Relaxed surfaces of Mg2Zn3SeS4 (I-4m2)

Miller indices refer to the conventional cell with roughly a = 4.0 Å, c = 28.0 Å. A slab's termination, or an adsorbate's site, needn't be the most stable one. Unless it was free, the lattice is the bulk crystal's, which may come from another functional.

A (1 1 10) slab (12 Mg, 24 S, 6 Se and 18 Zn atoms), relaxed in r2SCAN:
60
Lattice="5.5377 0 0 0 19.6554 0 0 0 24.53" pbc="T T F"
Se 4.121 17.961 6.894
S 4.256 13.601 7.052
S 4.081 2.332 7.373
S 4.159 9.775 7.375
Mg 5.195 15.765 7.401
S 4.143 6.051 7.488
Mg 5.346 0.345 7.621
Zn 5.249 11.709 7.772
Zn 5.223 4.156 8.021
Zn 5.257 7.925 8.036
Mg 2.821 13.708 8.997
Se 1.487 15.878 9.115
Mg 2.879 18.004 9.12
S 1.47 11.694 9.244
Zn 2.843 2.209 9.321
Zn 2.853 9.785 9.288
S 1.45 0.315 9.374
Zn 2.835 5.998 9.393
S 1.446 4.103 9.477
S 1.463 7.899 9.502
Se 4.222 13.89 11.147
S 4.212 18.005 11.21
Zn 0.062 0.254 11.294
S 4.214 2.157 11.267
S 4.223 9.76 11.253
Mg 0.083 11.768 11.268
Mg 0.094 16.008 11.264
Zn 0.06 4.058 11.391
S 4.208 5.956 11.35
Zn 0.068 7.853 11.419
Zn 2.829 2.099 13.139
Zn 2.837 17.959 13.111
S 1.44 0.201 13.18
Zn 2.831 5.903 13.236
S 1.445 4 13.263
S 1.443 7.807 13.32
Mg 2.863 9.804 13.266
Mg 2.852 14.044 13.262
S 1.454 16.053 13.277
Se 1.453 11.923 13.383
S 4.232 17.913 15.028
Zn 0.066 0.159 15.137
S 4.215 2.054 15.053
Zn 0.074 3.948 15.209
S 4.219 5.842 15.156
Zn 0.084 16.027 15.242
S 4.239 14.118 15.285
Mg 0.11 7.809 15.41
Se 4.256 9.934 15.415
Mg 0.052 12.105 15.533
Zn 2.455 2.001 16.509
Zn 2.488 17.887 16.494
Zn 2.48 14.103 16.758
Mg 2.577 5.812 16.909
S 1.374 0.106 17.042
Mg 2.427 10.048 17.129
S 1.312 3.825 17.157
S 1.39 16.037 17.155
S 1.487 12.212 17.478
Se 1.352 7.851 17.636

A (100) slab (12 Mg, 24 S, 6 Se and 18 Zn atoms), relaxed in r2SCAN:
60
Lattice="3.9157 0 0 0 27.905 0 0 0 24.1093" pbc="T T F"
Se 0 20.945 6.825
S 0 3.802 6.99
S 0 10.206 7.04
S 0 26.553 7.139
S 0 15.274 7.163
Mg 1.958 8.974 7.422
Mg 1.958 19.616 7.497
Zn 1.958 2.817 7.583
Zn 1.958 14.267 7.712
Zn 1.958 25.55 7.704
Mg 0 5.32 8.889
Se 1.958 6.949 8.93
Mg 0 22.384 8.91
Zn 0 11.287 9.075
Zn 0 16.531 9.109
Zn 0 27.788 9.098
S 1.958 1.188 9.189
S 1.958 17.852 9.154
S 1.958 23.825 9.198
S 1.958 12.588 9.251
S 0 3.927 10.949
S 0 9.894 11.007
Se 0 20.864 11.018
Zn 1.958 2.6 11.067
Mg 1.958 8.428 11.058
S 0 15.248 11.113
S 0 26.474 11.071
Zn 1.958 13.923 11.181
Mg 1.958 19.262 11.161
Zn 1.958 25.148 11.164
Mg 0 5.31 12.948
Zn 0 11.195 12.945
Zn 0 27.875 12.928
S 1.958 1.295 12.997
S 1.958 12.522 13.038
Zn 0 16.553 13.042
Se 1.958 6.911 13.092
Mg 0 22.38 13.051
S 1.958 23.847 13.102
S 1.958 17.88 13.16
S 0 9.873 14.911
S 0 15.141 14.92
S 0 26.541 14.858
Zn 1.958 2.578 15
S 0 3.899 14.956
Zn 1.958 13.835 15.011
Zn 1.958 25.24 15.034
Mg 1.958 8.432 15.199
Mg 1.958 19.272 15.22
Se 0 20.901 15.18
Zn 0 0.314 16.398
Zn 0 11.598 16.406
Zn 0 16.769 16.527
Mg 0 5.663 16.613
Mg 0 22.926 16.687
S 1.958 1.322 16.946
S 1.958 12.6 16.97
S 1.958 17.754 17.12
S 1.958 24.159 17.069
Se 1.958 6.993 17.284

A (118) slab (20 Mg, 40 S, 10 Se and 30 Zn atoms), relaxed in r2SCAN with the first 40 atoms held:
100
Lattice="11.0754 0 0 2.7688 17.8139 0 0 0 25.1633" pbc="T T F"
Zn 2.769 4.042 10.5
Zn 8.307 4.042 10.5
S 1.384 2.162 10.775
S 6.922 2.162 10.775
Zn 2.769 0.281 11.049
Zn 8.307 0.281 11.049
S 4.153 16.208 11.319
S 9.691 16.208 11.319
Mg 5.538 14.206 11.497
Mg 11.075 14.206 11.497
Se 4.153 12.089 11.584
Se 9.691 12.089 11.584
Mg 5.538 9.971 11.671
Mg 11.075 9.971 11.671
S 4.153 7.969 11.849
S 9.691 7.969 11.849
Zn 5.538 6.082 12.119
Zn 11.075 6.082 12.119
S 4.153 4.201 12.393
S 9.691 4.201 12.393
Zn 5.538 2.321 12.668
Zn 11.075 2.321 12.668
S 4.153 0.441 12.944
S 9.691 0.441 12.944
Zn 2.769 16.374 13.218
Zn 8.307 16.374 13.218
S 6.922 14.487 13.488
S 12.46 14.487 13.488
Mg 2.769 12.485 13.666
Mg 8.307 12.485 13.666
Mg 2.769 8.249 13.839
Mg 8.307 8.249 13.839
Se 6.922 10.367 13.753
Se 12.46 10.367 13.753
S 1.384 6.247 14.017
S 6.922 6.247 14.017
Zn 2.769 4.361 14.287
Zn 8.307 4.361 14.287
S 1.384 2.479 14.561
S 6.922 2.479 14.561
Se 3.564 15.799 6.826
Se 9.75 15.673 6.92
Mg 12.127 16.304 7.23
S 9.598 11.366 7.525
S 4.106 11.48 7.471
Mg 4.876 13.752 7.561
Mg 10.591 13.481 7.725
S 4.1 7.63 7.999
S 9.624 7.584 8.01
Zn 5.133 9.633 8.245
Zn 10.674 9.558 8.295
S 9.589 3.85 8.55
S 4.065 3.871 8.577
Zn 5.158 5.818 8.821
Zn 10.702 5.791 8.826
S 4.012 0.113 9.094
S 9.648 0.1 9.111
Mg 8.402 16.127 9.138
Se 6.831 14.003 9.234
Zn 5.109 2.032 9.343
Zn 10.732 2.091 9.296
Mg 3.037 16.133 9.266
Mg 2.736 11.779 9.44
Se 12.487 13.989 9.36
Mg 8.179 11.808 9.452
S 6.92 9.723 9.694
S 12.481 9.726 9.697
Zn 2.783 7.823 9.893
Zn 8.301 7.823 9.897
S 1.402 5.936 10.255
S 6.941 5.936 10.255
Zn 2.792 0.613 14.892
Zn 8.316 0.613 14.89
S 9.696 16.54 15.073
S 4.156 16.563 15.084
Zn 10.997 14.614 15.425
Zn 5.534 14.671 15.439
S 4.092 12.872 15.639
Mg 10.723 6.463 15.702
S 9.641 12.668 15.738
Mg 5.286 6.247 15.764
Zn 5.137 2.567 15.987
Zn 10.678 2.659 15.977
Se 4.386 8.515 16.019
Mg 11.149 10.661 16.02
Se 9.449 8.603 16.136
Mg 6.867 9.568 16.193
S 3.929 4.437 16.305
S 9.498 4.547 16.277
Zn 7.942 16.657 16.521
Zn 13.445 16.743 16.489
S 4.075 0.785 16.813
S 9.599 0.878 16.794
Zn 2.243 13.162 17.029
Mg 4.169 10.881 17.114
Zn 7.697 12.84 17.064
S 6.823 14.903 17.34
S 12.234 15.056 17.343
S 1.792 11.087 17.716
S 6.528 11.116 17.921

A (101) slab (6 Mg, 12 S, 3 Se and 9 Zn atoms), relaxed in r2SCAN with the first 10 atoms held:
30
Lattice="3.9157 0 0 -1.9579 14.0892 0 0 0 25.4105" pbc="T T F"
Zn 1.958 1.763 11.038
S 0 3.06 11.22
Mg 1.958 7.682 11.868
S 0 9.125 12.071
Zn 1.958 13.001 12.615
S 1.958 0.2 12.796
Mg 0 4.231 13.361
Se 1.958 5.82 13.584
Zn 0 10.15 14.192
S 1.958 11.44 14.373
S 0 3.693 7.258
Zn 1.958 2.667 7.644
S 0 9.846 8.06
Mg 1.958 8.572 8.288
S 1.958 0.69 8.829
Zn 1.958 13.678 9.246
Mg 0 4.82 9.462
Se 1.958 6.42 9.576
Zn 0 10.577 10.263
S 1.958 11.889 10.527
Zn 1.958 1.188 15.033
S 0 2.532 15.069
S 0 8.479 15.835
Mg 1.958 7.022 15.943
Zn 1.958 12.61 16.602
S 0 13.827 16.725
Mg 0 3.996 17.002
Zn 0 10.046 17.544
Se 1.958 5.271 17.767
S 1.958 10.919 18.218
